Relaxed structures from a DFT study of a Si dangling bond (backed by three Si, a centre of the Pb family) near the interface of Si4O5N2 on Si(001)

They can include metastable forms and reference structures, such as a clean host or a free molecule. Learned potentials proposed many of the starting structures, and made any amorphous part.

A reaction's end (H6N22O54Si154, charge +1, net moment 1 μB), relaxed in r2SCAN:
236
Lattice="11.5491 0 0 0 11.5491 0 -0.5436 -0.5228 28.8671" pbc="T T T"
O 10.917 7.292 0.168
O 3.309 11.329 0.32
O 0.401 11.355 0.294
Si 10.307 11.419 0.491
Si 9.3 3.843 0.568
O 5.154 6.022 0.59
Si 4.95 11.252 0.619
Si 2.199 3.556 0.652
Si 4.575 7.533 0.65
Si 5.201 3.281 0.825
Si 9.471 7.447 1.005
Si 2.274 7.587 1.006
Si 1.85 11.353 1.113
Si 9.564 1.788 1.805
O 5.55 8.069 1.844
Si 5.475 5.235 2.033
Si 1.793 5.527 2.014
Si 9.556 9.582 1.952
Si 5.489 1.454 2.133
Si 1.839 1.826 2.229
Si 9.38 5.515 2.227
Si 5.536 9.663 2.279
Si 1.819 9.423 2.367
Si 7.587 1.722 3.256
Si 11.354 1.86 3.405
Si 7.391 5.607 3.412
Si 11.406 5.561 3.421
Si 7.62 9.656 3.378
Si 3.649 5.563 3.497
Si 11.341 9.459 3.503
Si 3.699 1.725 3.624
Si 3.688 9.572 3.728
Si 7.498 3.651 4.725
Si 7.5 7.616 4.691
Si 7.585 -0.065 4.809
Si 11.357 7.503 4.801
Si 11.364 11.45 4.774
Si 3.7 3.689 4.905
Si 11.38 3.705 4.851
Si 3.698 7.519 4.859
Si 3.64 11.45 5.043
Si 9.408 7.539 6.123
Si 1.667 -0.11 6.245
Si 9.478 -0.103 6.183
Si 1.748 3.687 6.227
Si 5.644 3.675 6.204
Si 9.415 3.705 6.152
Si 1.737 7.541 6.173
Si 5.641 7.567 6.166
Si 5.659 11.428 6.208
Si 5.648 5.638 7.526
Si 9.418 5.637 7.525
Si 1.71 9.48 7.525
Si 5.619 9.487 7.541
Si 9.444 9.483 7.499
Si 1.726 1.786 7.602
Si 5.625 1.768 7.58
Si 9.454 1.798 7.559
Si 1.748 5.636 7.562
Si 3.681 1.757 8.91
Si 7.535 1.765 8.93
Si 11.365 1.789 8.944
Si 3.704 5.647 8.893
Si 7.527 5.649 8.924
Si 11.356 5.646 8.907
Si 3.65 9.501 8.86
Si 7.539 9.498 8.9
Si 11.358 9.489 8.891
Si 3.699 3.692 10.233
Si 7.5 3.701 10.241
Si 3.667 7.602 10.242
Si -0.173 -0.153 10.293
Si 3.665 -0.164 10.275
Si 7.524 -0.152 10.311
Si -0.173 3.711 10.271
Si -0.172 7.595 10.264
Si 7.528 7.591 10.269
Si 1.785 3.695 11.597
Si 5.597 3.701 11.623
Si 9.419 3.695 11.562
Si 1.754 7.565 11.64
Si 9.461 7.618 11.616
Si 5.584 7.669 11.604
Si 1.76 -0.176 11.669
Si 5.568 -0.154 11.659
Si 9.464 -0.148 11.668
Si 9.47 5.63 12.837
Si 5.537 5.709 12.847
Si 1.806 1.778 13.001
Si 5.571 1.768 13.009
Si 9.39 1.81 12.982
Si 1.765 5.598 12.96
Si 1.823 9.463 13.073
Si 5.618 9.533 13.11
Si 9.433 9.503 13.068
Si 7.513 5.791 14.048
Si -0.176 2.006 14.241
Si -0.216 5.421 14.231
Si 3.699 5.696 14.314
Si 7.483 1.747 14.386
Si 3.685 1.843 14.44
Si -0.15 9.316 14.354
Si 3.718 9.471 14.536
Si 7.554 9.628 14.521
H 11.072 0.602 15.005
Si 7.324 3.876 15.292
Si -0.13 7.311 15.548
Si 7.525 7.557 15.605
Si 3.625 3.829 15.749
Si 3.753 -0.068 15.819
Si -0.266 3.643 15.888
Si 3.736 7.488 15.893
Si -0.152 10.952 16.035
Si 7.628 -0.005 16.053
Si 9.045 3.865 16.768
Si 5.629 4.454 16.821
Si 9.472 7.087 16.8
Si 5.78 6.806 16.97
Si 1.692 6.879 16.95
Si 1.798 -0.062 17.063
Si 1.732 4.368 17.08
Si 5.589 -0.033 17.337
N 9.28 5.429 17.428
Si 9.629 -0.084 17.553
O 8.302 2.754 17.792
O 1.346 7.84 18.241
O 5.365 10.115 18.221
N 5.649 1.347 18.448
O 6.048 3.955 18.363
N 9.756 7.637 18.438
O 10.241 1.09 18.545
O 1.987 3.634 18.529
O 6.281 6.97 18.525
Si 6.903 2.597 18.632
O 9.346 10.231 18.551
Si 9.693 6.002 18.969
Si 1.846 -0.054 19.403
O 11.133 5.442 19.458
Si 9.346 8.907 19.483
N 3.561 -0.108 19.626
O 3.401 8.665 19.552
Si 4.422 9.93 19.564
Si 1.795 8.372 19.7
Si 4.541 1.317 19.816
Si 7.113 7.018 19.925
N 1.038 1.471 19.962
Si 1.924 3.023 20.039
Si 10.859 1.31 20.058
O 7.412 2.298 20.126
N 8.478 5.895 20.138
N 7.77 8.617 20.079
N 1.171 9.989 20.072
N 3.481 2.516 20.586
O 1.351 7.098 20.687
O 7.541 -0.327 20.827
Si 0.439 5.696 20.825
O 10.361 9.013 20.795
O 5.391 9.688 20.832
O 10.589 -0.017 20.928
O 10.141 2.498 20.896
O 1.326 4.29 20.954
H 6.105 6.752 20.95
Si 6.992 9.724 21.111
Si -0.115 10.185 21.212
Si 7.05 1.166 21.259
N 5.368 1.155 21.363
Si 9.01 5.632 21.752
N 10.747 5.856 22.035
H 2.9 0.518 22.102
Si 3.879 1.608 22.098
O 8.617 4.143 22.241
Si 9.255 2.664 22.277
O 8.008 1.633 22.471
O 8.094 6.698 22.556
O 7.295 9.272 22.645
O 0.54 10.376 22.687
Si 7.224 7.805 23.342
O 5.64 7.409 23.375
O 10.196 2.442 23.559
O 3.946 2.05 23.662
Si 10.962 6.158 23.729
H 1.225 4.689 23.763
O 10.806 7.744 24.071
Si 1.014 10.891 24.183
H 7.076 4.366 24.349
N 0.863 5.457 24.313
O 3.228 8.09 24.34
O 2.524 -0.071 24.377
O 9.642 5.532 24.457
O 0.066 0.56 24.644
Si 4.705 7.506 24.696
Si 3.585 1.037 24.932
Si 10.493 1.672 24.948
N 7.838 7.74 24.936
N 0.88 9.483 25.136
N 7.108 4.947 25.175
Si 8.384 6.076 25.331
Si 10.906 8.754 25.346
O 4.925 0.273 25.423
O 4.596 6.024 25.384
O 9.791 9.917 25.423
Si 2.199 8.501 25.549
O 9.208 0.925 25.591
N 5.38 8.618 25.824
O 10.998 2.795 25.98
Si 1.352 5.547 25.971
Si 7.061 8.829 26.044
N 7.276 10.551 26.024
O 3.03 1.944 26.148
Si 5.731 5.142 26.173
O 1.81 7.075 26.218
Si 8.903 11.018 26.235
O 2.478 4.465 26.397
Si 5.94 -0.08 26.657
O 10.877 7.913 26.721
O 2.961 9.38 26.66
N 5.098 3.668 26.796
Si 3.405 3.285 27.019
N 0.009 5.257 27.015
N 8.872 6.147 26.954
Si 4.457 9.103 27.174
O 6.501 1.298 27.304
Si -0.392 3.618 27.354
O 6.294 6.033 27.421
Si 10.461 6.51 27.431
O 7.457 8.38 27.561
O 9.233 11.018 27.827
Si 6.084 2.752 27.927
N 5.104 10.541 27.881
Si 7.626 6.793 27.954
O 0.728 2.827 28.198
O 4.383 7.891 28.225
O 9.896 3.599 28.331
O 7.435 3.452 28.476
H 1.21 7.313 28.52
N 3.194 2.987 28.735

A reaction's end (H6N22O54Si154, charge +1, net moment 1 μB), relaxed in r2SCAN:
236
Lattice="11.5491 0 0 0 11.5491 0 -0.5436 -0.5228 28.8671" pbc="T T T"
O 10.914 7.295 0.17
O 3.305 11.329 0.318
O 0.396 11.353 0.296
Si 10.302 11.418 0.492
Si 2.198 3.555 0.649
Si 9.296 3.844 0.569
O 5.151 6.024 0.589
Si 4.947 11.253 0.619
Si 4.572 7.534 0.65
Si 5.2 3.281 0.823
Si 9.467 7.447 1.006
Si 2.271 7.587 1.005
Si 1.847 11.353 1.112
Si 9.559 1.788 1.805
O 5.546 8.07 1.844
Si 5.471 5.235 2.032
Si 1.789 5.526 2.012
Si 9.55 9.582 1.952
Si 5.485 1.455 2.132
Si 1.836 1.827 2.227
Si 9.374 5.516 2.228
Si 5.531 9.664 2.279
Si 1.818 9.423 2.368
Si 7.582 1.721 3.255
Si 11.351 1.86 3.402
Si 7.385 5.607 3.413
Si 11.401 5.56 3.419
Si 7.614 9.656 3.378
Si 3.644 5.562 3.496
Si 11.338 9.459 3.501
Si 3.695 1.725 3.623
Si 3.685 9.57 3.731
Si 7.492 3.65 4.724
Si 7.493 7.616 4.692
Si 7.579 -0.064 4.809
Si 11.375 3.704 4.849
Si 11.352 7.503 4.797
Si 11.36 11.45 4.771
Si 3.694 3.688 4.905
Si 3.694 7.516 4.862
Si 3.636 11.45 5.044
Si 9.403 7.542 6.118
Si 1.661 -0.111 6.244
Si 9.474 -0.104 6.179
Si 1.741 3.686 6.225
Si 5.64 3.675 6.204
Si 9.411 3.703 6.15
Si 1.73 7.539 6.172
Si 5.636 7.561 6.171
Si 5.654 11.429 6.211
Si 5.646 5.632 7.536
Si 9.415 5.639 7.515
Si 1.701 9.478 7.523
Si 5.613 9.485 7.54
Si 9.439 9.484 7.497
Si 1.717 1.785 7.601
Si 5.622 1.771 7.581
Si 9.45 1.794 7.557
Si 1.738 5.634 7.562
Si 3.674 1.76 8.905
Si 7.533 1.764 8.93
Si 11.358 1.783 8.947
Si 3.692 5.645 8.895
Si 7.536 5.645 8.925
Si 11.343 5.643 8.904
Si 3.643 9.498 8.855
Si 7.533 9.495 8.898
Si 11.35 9.489 8.891
Si 3.679 3.689 10.235
Si 7.54 3.698 10.245
Si 3.654 7.603 10.242
Si -0.186 -0.159 10.301
Si 3.654 -0.162 10.263
Si 7.521 -0.154 10.31
Si 11.352 3.708 10.268
Si -0.185 7.591 10.258
Si 7.529 7.588 10.267
Si 5.553 -0.156 11.645
Si 1.753 3.695 11.594
Si 5.611 3.733 11.576
Si 9.433 3.651 11.619
Si 1.737 7.565 11.637
Si 9.456 7.606 11.62
Si 5.579 7.672 11.594
Si 1.762 -0.178 11.666
Si 9.449 -0.154 11.679
Si 9.476 5.621 12.844
Si 5.542 5.712 12.84
Si 5.615 1.801 12.944
Si 1.683 1.776 12.996
Si 1.738 5.599 12.955
Si 9.434 1.758 13.057
Si 1.778 9.461 13.071
Si 5.622 9.531 13.104
Si 9.437 9.492 13.066
Si 7.512 5.783 14.046
Si 3.659 2.127 14.211
Si -0.22 5.449 14.255
Si 3.686 5.682 14.288
Si 7.472 1.734 14.393
Si -0.17 9.414 14.397
Si -0.189 1.721 14.452
Si 3.703 9.365 14.493
Si 7.553 9.619 14.517
H 3.881 0.756 15
Si 7.33 3.867 15.289
Si -0.135 7.368 15.546
Si 7.524 7.55 15.602
Si -0.207 -0.236 15.81
Si -0.278 3.619 15.839
Si 3.601 3.862 15.787
Si 3.724 7.432 15.897
Si 3.706 11.127 16.05
Si 7.616 -0.025 16.059
Si 9.059 3.86 16.763
Si 5.642 4.445 16.812
Si 9.477 7.084 16.794
Si 5.786 6.796 16.97
Si 1.664 6.876 16.957
Si 1.694 -0.119 17.088
Si 1.666 4.361 17.086
Si 5.631 -0.096 17.396
N 9.281 5.426 17.424
Si 9.668 -0.045 17.497
O 8.299 2.751 17.784
O 1.373 7.836 18.261
O 5.419 10.068 18.305
N 5.655 1.322 18.447
O 6.032 3.931 18.354
N 9.762 7.631 18.43
O 10.24 1.111 18.541
O 1.966 3.626 18.529
O 6.281 6.961 18.525
O 9.452 10.226 18.471
Si 6.904 2.585 18.624
Si 9.695 6.001 18.965
Si 1.844 -0.072 19.419
Si 9.37 8.928 19.443
O 11.133 5.438 19.462
N 3.565 -0.128 19.623
O 3.416 8.644 19.606
Si 4.433 9.91 19.622
Si 1.805 8.357 19.727
Si 4.539 1.303 19.814
Si 7.13 7.045 19.913
N 1.04 1.458 19.97
Si 1.918 3.011 20.037
N 7.783 8.653 20.037
Si 10.857 1.307 20.053
O 7.407 2.302 20.122
N 8.479 5.909 20.137
N 1.185 9.974 20.101
N 3.48 2.506 20.576
O 1.353 7.082 20.704
O 7.549 -0.317 20.816
Si 0.437 5.684 20.831
O 10.36 9.014 20.778
O 10.584 -0.024 20.915
O 10.144 2.494 20.9
O 5.402 9.688 20.892
O 1.322 4.275 20.958
H 6.129 6.81 20.953
Si 7.016 9.73 21.11
Si -0.121 10.182 21.214
Si 7.05 1.17 21.256
N 5.367 1.149 21.36
Si 9.009 5.632 21.749
N 10.745 5.85 22.039
H 2.902 0.513 22.098
Si 3.879 1.604 22.095
O 8.615 4.142 22.234
Si 9.255 2.664 22.277
O 8.004 1.636 22.471
O 8.096 6.691 22.563
O 7.346 9.269 22.636
O 0.517 10.382 22.696
Si 7.237 7.81 23.342
O 5.647 7.434 23.372
O 10.192 2.442 23.562
O 3.945 2.048 23.658
Si 10.96 6.155 23.731
H 1.216 4.678 23.771
O 10.806 7.742 24.072
Si 1.006 10.895 24.188
H 7.079 4.367 24.347
N 0.862 5.455 24.315
O 3.229 8.095 24.337
O 2.518 -0.069 24.374
O 9.643 5.529 24.463
O 0.066 0.566 24.657
Si 4.708 7.514 24.691
Si 3.582 1.037 24.929
N 7.841 7.74 24.939
Si 10.487 1.675 24.953
N 0.878 9.484 25.137
N 7.109 4.946 25.174
Si 8.385 6.075 25.333
Si 10.904 8.754 25.346
O 4.92 0.272 25.422
O 4.6 6.027 25.371
O 9.79 9.918 25.424
Si 2.2 8.503 25.547
O 9.202 0.926 25.593
N 5.381 8.618 25.826
O 10.985 2.802 25.983
Si 1.351 5.55 25.972
Si 7.061 8.829 26.047
N 7.274 10.551 26.024
O 3.028 1.948 26.143
Si 5.73 5.144 26.168
O 1.81 7.078 26.216
Si 8.901 11.019 26.236
O 2.478 4.469 26.397
Si 5.937 -0.08 26.655
O 10.874 7.914 26.722
O 2.961 9.383 26.657
N 5.097 3.67 26.793
Si 3.403 3.287 27.017
N 0.009 5.26 27.019
N 8.87 6.146 26.957
Si 4.455 9.104 27.175
O 6.497 1.299 27.301
Si -0.394 3.622 27.358
O 6.29 6.035 27.416
Si 10.459 6.512 27.434
O 7.456 8.38 27.564
O 9.23 11.018 27.827
Si 6.083 2.753 27.924
N 5.103 10.541 27.882
Si 7.623 6.792 27.955
O 0.728 2.826 28.194
O 4.378 7.892 28.224
O 9.9 3.606 28.343
O 7.437 3.451 28.47
H 1.207 7.315 28.519
N 3.193 2.987 28.732

A reaction's end (H6N22O54Si154, charge +1, net moment 1 μB), relaxed in r2SCAN:
236
Lattice="11.5491 0 0 0 11.5491 0 -0.5436 -0.5228 28.8671" pbc="T T T"
O 10.91 7.298 0.167
O 3.302 11.326 0.317
O 0.394 11.352 0.294
Si 10.3 11.421 0.491
Si 9.295 3.847 0.569
O 5.149 6.024 0.587
Si 4.57 7.535 0.648
Si 4.944 11.253 0.621
Si 2.195 3.559 0.656
Si 5.197 3.283 0.826
Si 9.464 7.45 1.004
Si 2.269 7.588 1.005
Si 1.844 11.352 1.113
Si 9.556 1.789 1.804
O 5.545 8.071 1.84
Si 5.468 5.237 2.032
Si 1.787 5.528 2.016
Si 9.546 9.584 1.952
Si 5.481 1.455 2.132
Si 1.833 1.825 2.228
Si 9.372 5.518 2.227
Si 5.527 9.663 2.281
Si 1.813 9.422 2.369
Si 7.578 1.719 3.254
Si 11.347 1.858 3.403
Si 7.382 5.606 3.412
Si 11.398 5.559 3.421
Si 7.61 9.654 3.38
Si 3.642 5.561 3.498
Si 11.332 9.455 3.503
Si 3.691 1.722 3.625
Si 3.681 9.566 3.732
Si 7.486 3.647 4.722
Si 7.487 7.613 4.692
Si 7.573 -0.066 4.809
Si 11.37 3.702 4.849
Si 11.346 7.499 4.802
Si 11.354 11.447 4.773
Si 3.689 3.686 4.905
Si 3.689 7.512 4.865
Si 3.632 11.446 5.045
Si 9.402 3.698 6.147
Si 9.394 7.533 6.121
Si 9.467 -0.108 6.181
Si 1.736 3.681 6.225
Si 5.634 3.67 6.203
Si 1.725 7.533 6.176
Si 5.631 7.556 6.173
Si 1.657 11.433 6.245
Si 5.649 11.425 6.212
Si 5.638 5.624 7.537
Si 9.4 5.628 7.519
Si 1.696 9.472 7.525
Si 5.607 9.48 7.541
Si 9.43 9.476 7.496
Si 1.711 1.781 7.602
Si 5.615 1.766 7.582
Si 9.441 1.792 7.556
Si 1.732 5.626 7.566
Si 3.668 1.755 8.907
Si 7.525 1.76 8.931
Si 11.349 1.78 8.943
Si 3.689 5.632 8.9
Si 7.521 5.624 8.935
Si 11.332 5.631 8.9
Si 3.638 9.492 8.858
Si 7.527 9.486 8.898
Si 11.341 9.481 8.889
Si 3.673 3.678 10.247
Si 3.651 7.593 10.24
Si 3.646 -0.168 10.265
Si 7.514 -0.16 10.305
Si 11.353 -0.163 10.292
Si 7.509 3.679 10.268
Si 11.345 3.702 10.27
Si 7.521 7.576 10.264
Si 11.353 7.579 10.251
Si 5.552 -0.161 11.641
Si 9.421 3.643 11.614
Si 1.743 3.683 11.597
Si 5.585 3.687 11.622
Si 1.726 7.543 11.623
Si 5.577 7.649 11.596
Si 9.447 7.592 11.617
Si 1.744 -0.171 11.657
Si 9.44 -0.158 11.673
Si 9.472 5.608 12.845
Si 5.533 5.692 12.849
Si 5.548 1.75 13.003
Si 1.689 1.777 12.997
Si 1.742 5.589 12.957
Si 1.76 9.449 13.032
Si 9.426 1.754 13.054
Si 5.612 9.524 13.085
Si 9.433 9.485 13.054
Si 7.509 5.766 14.049
Si -0.22 5.439 14.252
Si 3.685 5.676 14.303
Si -0.194 1.721 14.438
Si 7.459 1.741 14.385
Si 3.611 1.882 14.357
Si -0.174 9.406 14.382
Si 3.682 9.389 14.456
Si 7.546 9.598 14.505
Si 7.329 3.86 15.316
Si -0.13 7.364 15.532
Si 3.412 -0.109 15.575
Si 7.524 7.536 15.6
Si -0.192 -0.24 15.79
Si -0.266 3.613 15.842
Si 3.598 3.817 15.753
Si 3.72 7.462 15.889
Si 7.714 -0.023 16.028
H 4.735 0.136 16.421
Si 9.078 3.869 16.771
Si 5.614 4.438 16.817
Si 9.488 7.093 16.784
Si 1.67 6.878 16.945
Si 5.777 6.795 16.963
Si 1.695 -0.108 17.074
Si 1.693 4.359 17.073
N 9.296 5.44 17.419
Si 5.889 -0.06 17.517
Si 9.725 -0.042 17.493
O 8.332 2.795 17.843
O 5.386 10.107 18.229
O 1.365 7.837 18.251
O 6.022 3.948 18.373
N 9.777 7.643 18.422
O 10.269 1.121 18.538
N 5.735 1.335 18.514
O 1.991 3.64 18.529
O 6.288 6.981 18.516
O 9.474 10.241 18.473
Si 6.943 2.65 18.68
Si 9.71 6.014 18.958
Si 1.862 -0.053 19.406
Si 9.393 8.938 19.436
O 11.144 5.451 19.461
N 3.583 -0.102 19.613
O 3.422 8.664 19.563
Si 4.429 9.931 19.583
Si 1.809 8.369 19.706
Si 4.562 1.316 19.847
Si 7.142 7.065 19.9
N 1.062 1.471 19.968
Si 1.938 3.029 20.034
N 7.801 8.675 20.021
Si 10.878 1.319 20.054
N 8.49 5.925 20.13
N 1.202 9.992 20.086
O 7.41 2.368 20.189
N 3.501 2.522 20.585
O 1.367 7.099 20.696
O 7.554 -0.286 20.808
Si 0.45 5.699 20.828
O 10.382 9.023 20.771
O 5.422 9.71 20.829
O 10.603 -0.013 20.913
O 10.159 2.501 20.902
H 6.143 6.84 20.943
O 1.338 4.29 20.956
Si 7.031 9.751 21.091
Si -0.099 10.193 21.208
Si 7.061 1.195 21.288
N 5.378 1.155 21.395
Si 9.018 5.647 21.743
N 10.754 5.865 22.034
H 2.903 0.533 22.102
Si 3.883 1.622 22.114
O 8.629 4.154 22.229
Si 9.274 2.678 22.282
O 8.031 1.639 22.497
O 8.1 6.706 22.552
O 7.335 9.282 22.618
O 0.54 10.386 22.689
Si 7.235 7.822 23.332
O 5.646 7.444 23.365
O 10.214 2.463 23.564
O 3.94 2.066 23.675
Si 10.964 6.166 23.728
H 1.191 4.662 23.783
O 10.811 7.752 24.069
Si 1.013 10.9 24.186
H 7.076 4.379 24.339
N 0.863 5.46 24.313
O 3.23 8.101 24.334
O 2.524 -0.062 24.375
O 9.642 5.541 24.453
O 0.068 0.569 24.647
Si 4.709 7.52 24.688
Si 3.581 1.044 24.941
N 7.841 7.752 24.928
Si 10.496 1.682 24.953
N 0.88 9.491 25.135
N 7.108 4.956 25.168
Si 8.384 6.086 25.326
Si 10.906 8.762 25.346
O 4.921 0.28 25.425
O 4.601 6.032 25.365
O 9.792 9.926 25.421
Si 2.201 8.508 25.545
O 9.208 0.933 25.586
N 5.381 8.624 25.822
O 10.998 2.803 25.987
Si 1.35 5.554 25.971
Si 7.062 8.837 26.042
N 7.275 10.559 26.021
O 3.023 1.95 26.155
Si 5.729 5.148 26.165
O 1.809 7.083 26.211
Si 8.902 11.027 26.233
O 2.477 4.473 26.396
Si 5.938 -0.075 26.66
O 10.875 7.92 26.72
O 2.963 9.387 26.655
N 5.095 3.676 26.793
N 8.869 6.155 26.949
Si 3.401 3.294 27.023
N 0.008 5.265 27.018
Si 4.457 9.106 27.174
O 6.497 1.304 27.304
Si -0.394 3.627 27.36
O 6.29 6.041 27.412
Si 10.458 6.517 27.431
O 7.456 8.386 27.558
O 9.231 11.026 27.825
Si 6.081 2.759 27.927
N 5.103 10.544 27.882
Si 7.622 6.797 27.95
O 0.725 2.833 28.202
O 4.377 7.892 28.22
O 9.893 3.608 28.335
O 7.432 3.458 28.473
H 1.204 7.314 28.519
N 3.19 2.993 28.737

A reaction's end (H6N22O54Si154, charge +1, net moment 1 μB), relaxed in r2SCAN:
236
Lattice="11.5491 0 0 0 11.5491 0 -0.5436 -0.5228 28.8671" pbc="T T T"
O 10.91 7.292 0.163
O 0.394 11.35 0.314
O 3.304 11.327 0.34
Si 10.297 11.421 0.495
Si 2.194 3.555 0.646
Si 9.295 3.845 0.562
O 5.15 6.021 0.596
Si 4.577 7.535 0.65
Si 4.95 11.257 0.619
Si 5.194 3.28 0.815
Si 9.465 7.446 0.996
Si 2.274 7.585 1.008
Si 1.844 11.351 1.124
Si 9.557 1.791 1.814
O 5.558 8.074 1.837
Si 5.472 5.232 2.037
Si 1.792 5.524 2.025
Si 9.545 9.577 1.96
Si 5.489 1.461 2.139
Si 1.833 1.831 2.241
Si 9.377 5.517 2.228
Si 5.534 9.662 2.292
Si 1.814 9.413 2.382
Si 7.585 1.72 3.266
Si 11.348 1.86 3.412
Si 7.391 5.6 3.417
Si 11.401 5.555 3.425
Si 7.615 9.653 3.394
Si 3.647 5.552 3.504
Si 11.332 9.458 3.51
Si 3.698 1.721 3.628
Si 3.683 9.562 3.74
Si 7.496 3.649 4.738
Si 7.497 7.608 4.705
Si 7.583 -0.067 4.824
Si 11.355 7.497 4.811
Si 11.361 11.446 4.788
Si 3.696 3.683 4.921
Si 11.375 3.704 4.864
Si 3.698 7.505 4.876
Si 3.642 11.441 5.055
Si 9.405 7.533 6.134
Si 9.474 -0.105 6.197
Si 1.744 3.681 6.238
Si 5.643 3.67 6.217
Si 9.413 3.699 6.165
Si 1.734 7.534 6.185
Si 5.64 7.555 6.184
Si 5.658 11.426 6.224
Si 1.665 -0.114 6.255
Si 9.419 5.63 7.539
Si 1.711 9.473 7.537
Si 9.444 9.477 7.51
Si 1.724 1.781 7.616
Si 5.624 1.767 7.597
Si 9.454 1.794 7.574
Si 1.743 5.627 7.577
Si 5.644 5.625 7.552
Si 5.617 9.48 7.553
Si 3.678 1.753 8.924
Si 7.536 1.759 8.944
Si 3.696 5.635 8.915
Si 7.532 5.632 8.946
Si 11.352 5.634 8.924
Si 3.65 9.496 8.872
Si 7.537 9.49 8.909
Si 11.356 9.486 8.902
Si 11.363 1.78 8.96
Si -0.172 -0.161 10.31
Si 3.66 -0.167 10.285
Si 7.524 -0.159 10.318
Si -0.174 3.698 10.292
Si 3.682 3.68 10.26
Si 7.52 3.685 10.273
Si -0.172 7.587 10.27
Si 3.66 7.596 10.253
Si 7.53 7.582 10.277
Si 9.437 3.646 11.615
Si 1.77 3.662 11.636
Si 5.597 3.688 11.628
Si 9.462 7.609 11.626
Si 5.583 7.662 11.61
Si 1.762 -0.17 11.688
Si 5.566 -0.159 11.663
Si 9.456 -0.155 11.679
Si 1.747 7.563 11.655
Si 9.481 5.616 12.838
Si 5.533 5.697 12.846
Si 5.563 1.762 13.015
Si 1.755 5.591 12.96
Si 1.746 1.757 13.057
Si 9.444 1.761 13.051
Si 1.804 9.464 13.08
Si 5.615 9.525 13.11
Si 9.449 9.496 13.072
Si 7.515 5.777 14.043
Si -0.215 5.44 14.25
Si 3.691 5.676 14.313
Si -0.184 1.709 14.442
Si 7.482 1.725 14.382
Si 3.673 1.813 14.439
Si -0.154 9.421 14.4
Si 3.713 9.462 14.53
Si 7.556 9.627 14.515
Si 7.326 3.86 15.283
Si -0.125 7.365 15.527
Si 7.528 7.551 15.589
Si 3.611 3.809 15.747
Si -0.183 -0.236 15.81
Si 3.734 -0.099 15.82
Si -0.262 3.614 15.833
Si 3.733 7.477 15.876
Si 7.621 -0.013 16.058
Si 9.065 3.858 16.752
Si 5.624 4.446 16.802
Si 9.486 7.083 16.779
Si 1.681 6.882 16.935
Si 1.747 0.173 17.032
H 1.725 1.672 17.035
Si 5.779 6.801 16.952
Si 1.703 4.372 17.072
Si 5.579 -0.041 17.319
N 9.286 5.427 17.41
Si 9.682 -0.041 17.483
O 8.301 2.757 17.776
O 1.362 7.849 18.23
O 5.361 10.108 18.21
O 6.044 3.953 18.346
N 5.649 1.343 18.433
N 9.77 7.632 18.415
O 10.242 1.118 18.532
O 6.284 6.973 18.506
O 9.47 10.23 18.46
Si 6.901 2.597 18.612
O 1.982 3.705 18.551
Si 9.697 6.004 18.951
Si 1.843 -0.057 19.371
Si 9.382 8.934 19.426
O 11.13 5.439 19.456
N 3.56 -0.107 19.617
O 3.411 8.663 19.559
Si 4.425 9.934 19.556
Si 1.803 8.373 19.692
Si 4.539 1.318 19.8
Si 7.133 7.057 19.89
Si 10.866 1.322 20.04
N 1.044 1.484 19.954
Si 1.922 3.035 20.035
N 7.795 8.66 20.015
O 7.406 2.316 20.113
N 8.48 5.918 20.124
N 1.182 9.988 20.06
N 3.483 2.522 20.576
O 1.352 7.098 20.678
O 7.557 -0.306 20.805
Si 0.441 5.697 20.818
O 10.368 9.023 20.765
O 5.409 9.699 20.816
O 10.598 -0.008 20.911
O 10.145 2.503 20.892
H 6.135 6.828 20.935
O 1.321 4.291 20.974
Si 7.013 9.741 21.073
Si 7.05 1.18 21.24
Si -0.108 10.192 21.186
N 5.369 1.156 21.351
Si 9.008 5.642 21.733
N 10.744 5.867 22.029
H 2.901 0.52 22.092
Si 3.88 1.611 22.081
O 8.619 4.153 22.227
Si 9.253 2.672 22.263
O 8.002 1.646 22.459
O 8.094 6.693 22.56
O 7.317 9.271 22.607
O 0.533 10.372 22.675
Si 7.227 7.817 23.32
O 5.638 7.431 23.369
O 10.182 2.451 23.558
O 3.948 2.049 23.652
H 1.251 4.726 23.739
Si 10.957 6.163 23.718
O 10.796 7.748 24.071
Si 1.006 10.892 24.165
H 7.07 4.382 24.335
N 0.858 5.464 24.31
O 3.223 8.097 24.34
O 2.516 -0.069 24.372
O 9.645 5.534 24.461
O 0.056 0.559 24.633
Si 4.703 7.517 24.686
Si 3.579 1.04 24.916
Si 10.487 1.675 24.937
N 7.832 7.75 24.924
N 0.875 9.488 25.131
N 7.105 4.952 25.169
Si 8.381 6.086 25.317
Si 10.902 8.758 25.342
O 4.913 0.274 25.426
O 4.595 6.032 25.375
O 9.786 9.92 25.431
Si 2.193 8.507 25.546
O 9.206 0.931 25.597
N 5.375 8.623 25.823
O 10.998 2.792 25.977
Si 1.346 5.554 25.963
Si 7.058 8.834 26.036
N 7.272 10.557 26.027
O 3.027 1.95 26.137
Si 5.728 5.149 26.163
O 1.808 7.081 26.222
Si 8.899 11.024 26.235
O 2.473 4.473 26.399
Si 5.933 -0.076 26.653
O 10.875 7.92 26.722
O 2.954 9.383 26.662
N 5.093 3.675 26.792
N 8.865 6.155 26.945
Si 3.4 3.288 27.006
N 0.003 5.26 27.011
Si 4.45 9.105 27.171
O 6.494 1.3 27.305
Si -0.399 3.621 27.344
O 6.286 6.035 27.419
Si 10.454 6.514 27.422
O 7.45 8.384 27.557
O 9.229 11.022 27.832
Si 6.079 2.757 27.918
Si 7.62 6.797 27.943
N 5.097 10.544 27.884
O 0.716 2.832 28.201
O 4.375 7.896 28.226
O 9.889 3.598 28.326
O 7.426 3.454 28.481
H 1.206 7.309 28.523
N 3.188 2.985 28.729
